Computed properties of Be3MoN3 (Cmcm)

Be3MoN3 was modelled from Mg3MoN3 (Cmcm; itself a constructed crystal) by replacing Mg by Be.

How was it computed?
We optimised the atoms and lattice with plane-wave r2SCAN in VASP, keeping the symmetry. For comparison we relaxed it with PBEsol (VASP), the machine-learned potential PET-OMat-S and GAM (VASP).

Computing times, on virtual CPUs of a shared Intel Xeon server
Method | k-points | One run
r2SCAN (VASP) | 6×6×8 | not given
PBEsol (VASP) | 6×6×8 | not given
GAM (VASP) | 6×6×8 | not given
PET-OMat-S | n/a | under 1 s on 1 CPU
PBEsol+DMFT (w2dynamics) | 12×6×6 | 15 min on 8 CPUs
One run is the wall time to compute the 14-atom cell from scratch, at fixed geometry with those k-points, plus any analysis of its bands, orbitals and charges, which differs between methods. DMFT's k-points and times are for primitive cells, which can have fewer atoms, and one run covers its bands and all the iterations of its loop.

An atom moved by 0.8 Å as the cell relaxed, so its bonds may not be those that it was built with. The cell's proportions changed by 92% as it relaxed. A machine-learned potential finds that this structure, once disturbed, distorts and gains at least 21 meV per atom. GAM is a nonseparable gradient functional of the Minnesota family, made for molecules, including those with transition metals. The density of states is a broadened average over interpolated bands, and can be 20% or more from the value at the Fermi level itself.

What does the calculation predict?
Method | Formation energy (eV/atom) | Volume per atom (Å³) | Density of states within 0.4 eV of E_F (states/eV per atom)
r2SCAN | −0.758 | 10.10 | 0.26
PBEsol | −0.678 | 10.00 | 0.26
PET-OMat-S | −0.680 | 10.18 | n/a
GAM | 0.048 | 10.50 | 0.28

It has no band gap in r2SCAN, and the states at the Fermi level are mainly Mo d and N p. The hybrid HSE06 in the program VASP has no result, as it failed a test of convergence. Dynamical mean-field theory (PBEsol+DMFT in w2dynamics; U = 3.7 eV and J = 0.53 eV on Mo d; a static U of 6 eV on N p) describes the paramagnet at 600 K. Such results depend on U and J, and some true Mott insulators stay metals. The paramagnet is a Fermi liquid. It has a mass enhancement of 1.1 and no large unscreened d moment.

What is known of its stability?
At 0 K, PET-OMat-S finds it unstable, with imaginary vibration at the zone centre (down to 88i cm⁻¹).

Where are the atoms?
Orthorhombic, Cmcm (No. 63), with a = 7.864 Å, b = 11.679 Å, c = 3.079 Å
N 4c (0, 0.0989, 1/4), 8g (0.202, 0.3321, 1/4)
Be 4c (0, 0.0565, 3/4), 8g (0.187, 0.1791, 1/4)
Mo 4c (0, 0.4115, 1/4)